Relaxed surfaces of HfN (Fm-3m)

Miller indices refer to the conventional cell with roughly a = 4.5 Å. A slab's termination, or an adsorbate's site, needn't be the most stable one. Unless it was free, the lattice is the bulk crystal's, which may come from another functional.

A (110) slab (10 Hf and 10 N atoms), relaxed in r2SCAN:
20
Lattice="4.5253 0 0 0 6.3998 0 0 0 22.9998" pbc="T T F"
N 2.263 3.184 7.583
Hf 0 3.179 7.719
Hf 2.263 1.611 9.122
N 0 1.669 9.114
N 0 4.703 9.077
Hf 2.263 4.749 9.091
Hf 0 6.391 10.533
N 2.263 0.048 10.75
N 2.263 3.162 10.682
Hf 0 3.19 10.802
N 0 1.552 12.25
Hf 2.263 4.81 12.198
N 0 4.837 12.317
Hf 2.263 1.609 12.467
Hf 0 3.251 13.908
N 2.263 3.296 13.923
N 2.263 6.331 13.886
Hf 0 6.388 13.877
Hf 2.263 4.821 15.281
N 0 4.816 15.417

A (110) slab with CO added as an adsorbate (1 C, 20 Hf, 20 N and 1 O atoms), relaxed in r2SCAN with the first 20 atoms held:
42
Lattice="4.5253 6.3998 0 -4.5253 6.3998 0 0 0 22.9998" pbc="T T F"
N -2.263 9.584 6.333
N 2.263 9.584 6.333
Hf 0 3.179 6.469
Hf 0 9.579 6.469
Hf -2.263 4.749 7.841
N 0 4.703 7.827
Hf 2.263 4.749 7.841
N 0 11.103 7.827
N 0 1.669 7.864
Hf -2.263 8.011 7.872
Hf 2.263 8.011 7.872
N 0 8.068 7.864
Hf 0 6.391 9.283
Hf 0 12.791 9.283
N -2.263 9.562 9.432
N 2.263 9.562 9.432
N -2.263 6.448 9.5
N 2.263 6.448 9.5
Hf 0 3.19 9.552
Hf 0 9.59 9.552
Hf -2.254 4.804 10.935
Hf 2.254 4.813 10.934
N -0.014 1.553 11.037
N -0.007 4.869 11.037
N 0.002 7.97 10.994
N -0.004 11.214 11.07
Hf -2.28 8 11.182
Hf 2.277 8.01 11.207
N -2.227 6.304 12.523
N 2.298 3.337 12.596
N 2.262 6.314 12.643
Hf 0.003 6.362 12.582
Hf 0.014 9.682 12.638
N -2.276 3.346 12.703
Hf 0.021 0.062 12.767
Hf -0.005 3.095 12.871
Hf 2.232 4.777 14.028
Hf -2.299 4.975 14.072
C 0.627 1.666 14.235
N -0.064 4.945 14.151
N -0.12 11.082 14.163
O -3.371 7.03 14.762
